Relaxed crystal structures

Hf3ZrN4 (P-6m2), relaxed in r2SCAN:
{"group": "P-6m2", "cell": {"a": 3.182, "c": 10.725}, "sites": [["Zr", "1c", "1/3", "2/3", 0], ["Hf", "1f", "2/3", "1/3", 0.5], ["Hf", "2g", 0, 0, 0.2514], ["N", "2i", "2/3", "1/3", 0.1356], ["N", "2h", "1/3", "2/3", 0.3682]]}

HfZr (P-6m2), relaxed in r2SCAN:
{"group": "P-6m2", "cell": {"a": 5.001, "c": 6.233}, "sites": [["Hf", "2g", 0, 0, 0.2475], ["Hf", "1c", "1/3", "2/3", 0], ["Zr", "1e", "2/3", "1/3", 0], ["Zr", "1d", "1/3", "2/3", 0.5], ["Zr", "1f", "2/3", "1/3", 0.5]]}
